Relaxed structures from a DFT study of an ordered monolayer of the carboxylic acid C3H6O2 (R-COOH → RCOO* + H*, R = ethyl, H* on a surface anion) on bare monoclinic WO3(001)

They can include metastable forms, forms that only their symmetry keeps from distorting, and reference structures, such as a clean host or a free molecule. Many lattices were held, and may come from another functional. Learned potentials proposed many of the starting structures, and made any amorphous part.

A slab (6 C, 12 H, 52 O and 16 W atoms), relaxed in rev-vdW-DF2 with the first 32 atoms held:
86
Lattice="5.1873 5.2081 0 -5.2289 5.2081 0 0 0 42" pbc="T T F"
O -1.098 1.441 1.007
O -0.805 6.32 1
O -2.29 4.812 2.746
O 2.88 4.854 2.699
W -1.08 6.256 2.661
W 4.048 6.331 2.661
O -4.856 5.127 2.781
O -2.564 7.489 2.782
O 0.109 2.528 3.24
O 0.368 5.108 3.168
O 2.628 7.508 3.171
O 0.051 7.768 3.194
W 1.564 3.659 3.407
W -3.744 3.763 3.408
O 4.067 5.947 4.964
O -1.424 6.228 4.975
O 1.916 3.687 5.095
O -3.694 4.072 5.104
W -1.072 1.102 6.664
O 0.459 2.131 6.727
O -2.209 2.538 6.728
O 0.05 4.708 6.725
W -1.014 6.202 6.665
O 0.395 7.387 6.666
O 2.626 5.152 7.223
O -2.19 7.699 7.233
O -0.018 9.959 7.222
W 1.601 3.622 7.293
W -3.709 3.694 7.293
O -2.533 5.107 7.284
O -0.984 1.367 8.868
O -0.675 6.237 8.857
O 1.199 3.585 9.012
O 1.508 8.453 9
O -2.035 4.605 10.634
O 3.123 4.653 10.559
O -4.631 5.123 10.632
W -1.031 6.182 10.594
W 4.231 6.153 10.59
O -2.557 7.258 10.625
O 0.549 5.148 11.129
O 2.679 7.231 11.129
O 0.024 7.741 11.125
O 0.087 2.486 11.2
W 1.587 3.592 11.167
W 1.598 8.751 11.166
O 4.233 5.78 12.772
O -1.346 6.121 12.773
O 2.017 3.547 12.882
O -3.539 3.921 12.892
O 0.102 2.488 14.49
O 0.561 5.089 14.501
W -0.97 6.166 14.5
W 4.183 6.197 14.489
O 2.629 7.241 14.505
O 0.032 7.739 14.57
O -2.017 4.618 15.034
W -3.6 3.599 15.082
W 1.636 3.55 15.07
O 3.148 4.666 15.088
O -4.684 5.126 15.058
O -2.542 7.207 15.05
O -1.104 1.429 16.684
O -0.6 6.166 16.702
O 1.228 3.617 16.781
O 1.567 8.438 16.802
H 3.921 4.021 17.468
H -3.215 5.974 17.46
H 0.114 4.184 17.687
C -1.176 5.614 17.672
C 3.583 6.061 17.68
H 2.156 7.347 17.744
O -0.693 4.534 18.232
C 4.153 4.79 18.23
C -2.45 6.16 18.241
H 0.02 10.088 18.194
O 2.526 6.55 18.286
H -2.354 7.257 18.263
H -3.048 4.507 19.53
H 2.565 4.205 19.606
C 3.652 4.377 19.61
C -2.87 5.591 19.591
H -3.796 6.078 19.933
H -1.078 8.657 19.928
H 3.866 5.15 20.362
H -2.097 5.762 20.354

A slab (6 C, 12 H, 52 O and 16 W atoms), relaxed in rev-vdW-DF2 with the first 32 atoms held:
86
Lattice="5.1873 5.2081 0 -5.2289 5.2081 0 0 0 42" pbc="T T F"
O -1.098 1.441 1.007
O -0.805 6.32 1
O -2.29 4.812 2.746
O 2.88 4.854 2.699
W -1.08 6.256 2.661
W 4.048 6.331 2.661
O -4.856 5.127 2.781
O -2.564 7.489 2.782
O 0.109 2.528 3.24
O 0.368 5.108 3.168
O 2.628 7.508 3.171
O 0.051 7.768 3.194
W 1.564 3.659 3.407
W -3.744 3.763 3.408
O 4.067 5.947 4.964
O -1.424 6.228 4.975
O 1.916 3.687 5.095
O -3.694 4.072 5.104
W -1.072 1.102 6.664
O 0.459 2.131 6.727
O -2.209 2.538 6.728
O 0.05 4.708 6.725
W -1.014 6.202 6.665
O 0.395 7.387 6.666
O 2.626 5.152 7.223
O -2.19 7.699 7.233
O -0.018 9.959 7.222
W 1.601 3.622 7.293
W -3.709 3.694 7.293
O -2.533 5.107 7.284
O -0.984 1.367 8.868
O -0.675 6.237 8.857
O 1.203 3.572 9.012
O 1.507 8.448 8.999
O 3.13 4.646 10.546
O -2.031 4.597 10.622
O -4.626 5.121 10.632
W 4.229 6.147 10.589
W -1.023 6.17 10.594
O -2.551 7.248 10.655
O 0.56 5.148 11.1
O 2.681 7.226 11.129
O 0.026 7.737 11.133
O 0.092 2.481 11.21
W 1.591 3.586 11.164
W 1.598 8.748 11.165
O 4.238 5.748 12.762
O -1.299 6.054 12.775
O 2.008 3.598 12.881
O -3.523 3.922 12.891
O 0.614 7.202 14.413
W -0.887 0.916 14.488
O 0.685 1.937 14.522
O -1.964 2.44 14.517
W -0.899 6.107 14.494
O 0.154 4.544 14.629
O 2.747 5.071 15.046
O -1.954 7.638 14.965
W -3.51 3.513 15.063
W 1.724 3.502 15.079
O -2.414 5.025 15.117
O 0.109 9.777 15.052
O -0.813 1.327 16.686
O -0.506 6.227 16.664
O 1.439 3.347 16.814
O 1.695 8.251 16.759
H -0.765 9.152 17.418
C -0.278 0.753 17.663
H 1.069 2.112 17.71
H 1.317 7.064 17.733
H -1.032 3.918 17.798
C -0.113 5.799 17.768
O 0.787 1.27 18.238
C 4.364 4.688 18.232
H 3.275 4.838 18.34
O 0.953 6.317 18.343
C -0.867 4.741 18.516
H -1.875 5.163 18.691
H 0.858 9.212 19.374
C -0.214 9.408 19.52
H 0.776 3.843 19.628
C -0.225 4.26 19.812
H -0.689 8.472 19.849
H -0.844 3.473 20.268
H 4.909 4.938 20.329
H -0.122 5.079 20.537

A slab (6 C, 12 H, 52 O and 16 W atoms), relaxed in rev-vdW-DF2 with the first 32 atoms held:
86
Lattice="5.1873 5.2081 0 -5.2289 5.2081 0 0 0 42" pbc="T T F"
O -1.098 1.441 1.007
O -0.805 6.32 1
O -2.29 4.812 2.746
O 2.88 4.854 2.699
W -1.08 6.256 2.661
W 4.048 6.331 2.661
O -4.856 5.127 2.781
O -2.564 7.489 2.782
O 0.109 2.528 3.24
O 0.368 5.108 3.168
O 2.628 7.508 3.171
O 0.051 7.768 3.194
W 1.564 3.659 3.407
W -3.744 3.763 3.408
O 4.067 5.947 4.964
O -1.424 6.228 4.975
O 1.916 3.687 5.095
O -3.694 4.072 5.104
W -1.072 1.102 6.664
O 0.459 2.131 6.727
O -2.209 2.538 6.728
O 0.05 4.708 6.725
W -1.014 6.202 6.665
O 0.395 7.387 6.666
O 2.626 5.152 7.223
O -2.19 7.699 7.233
O -0.018 9.959 7.222
W 1.601 3.622 7.293
W -3.709 3.694 7.293
O -2.533 5.107 7.284
O -0.984 1.367 8.868
O -0.675 6.237 8.857
O 1.202 3.576 9.012
O 1.475 8.492 9.008
O -2.049 4.607 10.642
O 3.124 4.636 10.559
W -1.009 6.161 10.599
W 4.148 6.19 10.597
O -2.567 7.238 10.649
O -4.662 5.149 10.764
O 2.621 7.227 11.013
O 0.553 5.143 11.111
O 0.001 7.748 11.135
O 0.061 2.5 11.204
W 1.591 3.555 11.168
W 1.55 8.797 11.171
O 4.042 5.91 12.78
O -1.335 6.11 12.788
O 2 3.55 12.889
O -3.441 3.783 12.915
O 0.089 4.484 14.512
W -0.941 6.049 14.51
W 4.265 6.044 14.524
O 0.583 7.123 14.541
O 0.615 1.89 14.552
O 0.036 9.679 14.764
O -2.002 2.402 14.876
W 1.666 3.458 15.082
O -2.492 5.024 15.101
O 2.685 5.041 15.071
O -2.022 7.6 15.06
W 1.641 8.674 15.11
O -0.522 5.947 16.699
O -0.623 0.885 16.766
O 1.251 3.419 16.792
O 1.361 8.545 16.844
H -3.099 6.1 17.449
H 2.023 6.005 17.629
H 0.074 9.17 17.568
H 0.07 3.942 17.677
C -1.137 5.441 17.67
C 4.024 5.444 17.693
O -0.745 9.488 18.1
O -0.726 4.32 18.216
C -2.346 6.095 18.26
C 2.815 5.969 18.402
H -2.088 7.16 18.396
H 3.022 7.03 18.625
H 2.109 4.153 19.375
H -3.188 4.417 19.363
C -2.899 5.464 19.532
C 2.364 5.191 19.633
H -3.791 6.017 19.865
H 1.47 5.663 20.068
H -2.161 5.487 20.348
H 3.148 5.168 20.404

A slab (3 C, 6 H, 50 O and 16 W atoms), relaxed in rev-vdW-DF2 with the first 32 atoms held:
75
Lattice="5.1873 5.2081 0 -5.2289 5.2081 0 0 0 42" pbc="T T F"
O -1.098 1.441 1.007
O -0.805 6.32 1
O -2.29 4.812 2.746
O 2.88 4.854 2.699
W -1.08 6.256 2.661
W 4.048 6.331 2.661
O -4.856 5.127 2.781
O -2.564 7.489 2.782
O 0.109 2.528 3.24
O 0.368 5.108 3.168
O 2.628 7.508 3.171
O 0.051 7.768 3.194
W 1.564 3.659 3.407
W -3.744 3.763 3.408
O 4.067 5.947 4.964
O -1.424 6.228 4.975
O 1.916 3.687 5.095
O -3.694 4.072 5.104
W -1.072 1.102 6.664
O 0.459 2.131 6.727
O -2.209 2.538 6.728
O 0.05 4.708 6.725
W -1.014 6.202 6.665
O 0.395 7.387 6.666
O 2.626 5.152 7.223
O -2.19 7.699 7.233
O -0.018 9.959 7.222
W 1.601 3.622 7.293
W -3.709 3.694 7.293
O -2.533 5.107 7.284
O -0.984 1.367 8.868
O -0.675 6.237 8.857
O 1.193 3.575 9.012
O 1.515 8.459 9.001
O 3.111 4.644 10.536
O -4.637 5.115 10.649
W 4.212 6.139 10.578
W -1.017 6.192 10.598
O -2.555 7.254 10.634
O -2.033 4.612 10.661
O 0.546 5.138 11.133
O 2.684 7.226 11.129
O 0.032 7.738 11.125
O 0.086 2.464 11.225
W 1.577 3.574 11.177
W 1.61 8.762 11.189
O 4.199 5.693 12.735
O -1.335 6.14 12.798
O 2.024 3.554 12.889
O -3.526 3.893 12.918
W 4.273 6.045 14.447
O 0.167 4.559 14.489
W -0.921 6.101 14.516
O 0.558 7.241 14.522
O 0.595 1.927 14.606
O -1.986 2.365 14.69
W 1.669 3.495 15.112
O -2.393 5 15.143
O 2.76 5.054 15.111
O -2.04 7.598 15.078
O 0.096 9.822 15.139
W 1.674 8.702 15.187
O -0.424 6.005 16.657
O 1.261 3.465 16.812
O 1.672 8.34 16.871
H -1.077 8.537 17.623
C -0.775 5.811 17.839
H 0.38 4.297 17.937
H -2.699 6.647 17.942
O -0.238 4.834 18.541
C -1.771 6.679 18.539
C -1.272 8.132 18.626
H 3.193 3.545 19.111
H -0.341 8.196 19.208
H -1.978 6.261 19.534

A slab (3 C, 6 H, 50 O and 16 W atoms), relaxed in rev-vdW-DF2 with the first 32 atoms held:
75
Lattice="5.1873 5.2081 0 -5.2289 5.2081 0 0 0 42" pbc="T T F"
O -1.098 1.441 1.007
O -0.805 6.32 1
O -2.29 4.812 2.746
O 2.88 4.854 2.699
W -1.08 6.256 2.661
W 4.048 6.331 2.661
O -4.856 5.127 2.781
O -2.564 7.489 2.782
O 0.109 2.528 3.24
O 0.368 5.108 3.168
O 2.628 7.508 3.171
O 0.051 7.768 3.194
W 1.564 3.659 3.407
W -3.744 3.763 3.408
O 4.067 5.947 4.964
O -1.424 6.228 4.975
O 1.916 3.687 5.095
O -3.694 4.072 5.104
W -1.072 1.102 6.664
O 0.459 2.131 6.727
O -2.209 2.538 6.728
O 0.05 4.708 6.725
W -1.014 6.202 6.665
O 0.395 7.387 6.666
O 2.626 5.152 7.223
O -2.19 7.699 7.233
O -0.018 9.959 7.222
W 1.601 3.622 7.293
W -3.709 3.694 7.293
O -2.533 5.107 7.284
O -0.984 1.367 8.868
O -0.675 6.237 8.857
O 1.2 3.577 9.014
O 1.516 8.461 9.001
O 3.118 4.644 10.547
W 4.217 6.144 10.579
W -1.018 6.196 10.598
O -2.555 7.253 10.639
O -2.029 4.61 10.67
O -4.634 5.117 10.654
O 0.55 5.141 11.133
O 2.684 7.225 11.126
O 0.032 7.738 11.122
O 0.088 2.47 11.218
W 1.58 3.583 11.18
W 1.612 8.761 11.191
O 4.209 5.722 12.739
O -1.322 6.138 12.803
O 2.017 3.557 12.895
O -3.531 3.878 12.923
O 0.164 4.551 14.513
W -0.929 6.09 14.527
W 4.28 6.059 14.453
O 0.604 1.929 14.638
O 0.563 7.222 14.556
O -1.981 2.376 14.713
W 1.686 3.507 15.123
O -2.413 5.004 15.127
O 2.763 5.066 15.103
O -2.03 7.605 15.077
O 0.089 9.821 15.129
W 1.66 8.694 15.195
O -0.463 5.972 16.686
O 1.306 3.485 16.829
O 1.662 8.373 16.888
H -2.982 6.083 17.496
C -0.98 5.594 17.763
H 0.338 4.229 17.926
C -2.236 6.198 18.304
H -2.061 7.287 18.362
O -0.418 4.64 18.47
H -2.971 4.551 19.514
C -2.746 5.622 19.618
H -3.667 6.141 19.917
H -2.008 5.742 20.422

A slab (3 C, 6 H, 50 O and 16 W atoms), relaxed in rev-vdW-DF2 with the first 32 atoms held:
75
Lattice="5.1873 5.2081 0 -5.2289 5.2081 0 0 0 42" pbc="T T F"
O -1.098 1.441 1.007
O -0.805 6.32 1
O -2.29 4.812 2.746
O 2.88 4.854 2.699
W -1.08 6.256 2.661
W 4.048 6.331 2.661
O -4.856 5.127 2.781
O -2.564 7.489 2.782
O 0.109 2.528 3.24
O 0.368 5.108 3.168
O 2.628 7.508 3.171
O 0.051 7.768 3.194
W 1.564 3.659 3.407
W -3.744 3.763 3.408
O 4.067 5.947 4.964
O -1.424 6.228 4.975
O 1.916 3.687 5.095
O -3.694 4.072 5.104
W -1.072 1.102 6.664
O 0.459 2.131 6.727
O -2.209 2.538 6.728
O 0.05 4.708 6.725
W -1.014 6.202 6.665
O 0.395 7.387 6.666
O 2.626 5.152 7.223
O -2.19 7.699 7.233
O -0.018 9.959 7.222
W 1.601 3.622 7.293
W -3.709 3.694 7.293
O -2.533 5.107 7.284
O -0.984 1.367 8.868
O -0.675 6.237 8.857
O 1.201 3.574 9.012
O 1.514 8.45 9
O -2.03 4.604 10.641
O 3.118 4.647 10.552
O -4.628 5.111 10.63
W 4.229 6.138 10.577
W -1.018 6.181 10.597
O -2.548 7.254 10.655
O 0.549 5.14 11.125
O 2.692 7.224 11.14
O 0.036 7.733 11.137
O 0.091 2.463 11.221
W 1.584 3.579 11.189
W 1.613 8.749 11.18
O 4.244 5.689 12.739
O -1.332 6.095 12.801
O 2 3.573 12.903
O -3.514 3.914 12.907
O 0.566 7.254 14.434
W 4.283 6.044 14.451
W -0.929 6.131 14.521
O -1.983 2.372 14.612
O 0.172 4.587 14.601
O 0.589 1.938 14.693
W -3.504 3.489 15.123
O -2.396 4.989 15.146
O 2.79 5.069 15.146
O -2.03 7.604 15.057
O 0.115 9.806 15.117
W 1.663 3.515 15.184
O -0.438 6.191 16.652
O 1.684 8.257 16.815
O 1.337 3.474 16.878
H -3.072 5.927 17.704
C -0.348 5.98 17.876
H -1.34 4.13 18.044
H 1.06 7.251 17.972
C -1.277 5.071 18.612
O 0.557 6.621 18.591
C -2.673 5.717 18.706
H -3.362 5.032 19.217
H -2.637 6.662 19.268
H -0.866 4.862 19.61

A slab (48 O and 16 W atoms), relaxed in rev-vdW-DF2 with the first 32 atoms held:
64
Lattice="5.1873 5.2081 0 -5.2289 5.2081 0 0 0 42" pbc="T T F"
O -1.098 1.441 1.007
O -0.805 6.32 1
O -2.29 4.812 2.746
O 2.88 4.854 2.699
W -1.08 6.256 2.661
W 4.048 6.331 2.661
O -4.856 5.127 2.781
O -2.564 7.489 2.782
O 0.109 2.528 3.24
O 0.368 5.108 3.168
O 2.628 7.508 3.171
O 0.051 7.768 3.194
W 1.564 3.659 3.407
W -3.744 3.763 3.408
O 4.067 5.947 4.964
O -1.424 6.228 4.975
O 1.916 3.687 5.095
O -3.694 4.072 5.104
W -1.072 1.102 6.664
O 0.459 2.131 6.727
O -2.209 2.538 6.728
O 0.05 4.708 6.725
W -1.014 6.202 6.665
O 0.395 7.387 6.666
O 2.626 5.152 7.223
O -2.19 7.699 7.233
O -0.018 9.959 7.222
W 1.601 3.622 7.293
W -3.709 3.694 7.293
O -2.533 5.107 7.284
O -0.984 1.367 8.868
O -0.675 6.237 8.857
O 1.209 3.583 9.015
O 1.507 8.466 9.004
O 3.116 4.659 10.581
W -1.023 6.186 10.587
W 4.218 6.162 10.585
O -2.044 4.618 10.662
O -4.64 5.123 10.674
O -2.551 7.266 10.664
O 0.539 5.151 11.13
O 2.682 7.234 11.127
O 0.025 7.736 11.139
O 0.084 2.481 11.217
W 1.584 3.592 11.204
W 1.594 8.761 11.205
O 4.217 5.753 12.775
O -1.358 6.111 12.787
O 1.971 3.584 12.925
O -3.527 3.869 12.939
W -0.997 6.129 14.498
W 4.278 6.063 14.496
O 0.563 1.988 14.715
O -2.02 2.369 14.739
O 0.145 4.641 14.737
O 0.504 7.23 14.666
O -2.041 7.581 15.134
O 0.124 9.848 15.137
O -2.376 5.013 15.227
O 2.792 5.054 15.167
W 1.652 3.531 15.255
W 1.671 8.698 15.259
O 1.365 3.465 16.942
O 1.648 8.362 16.937
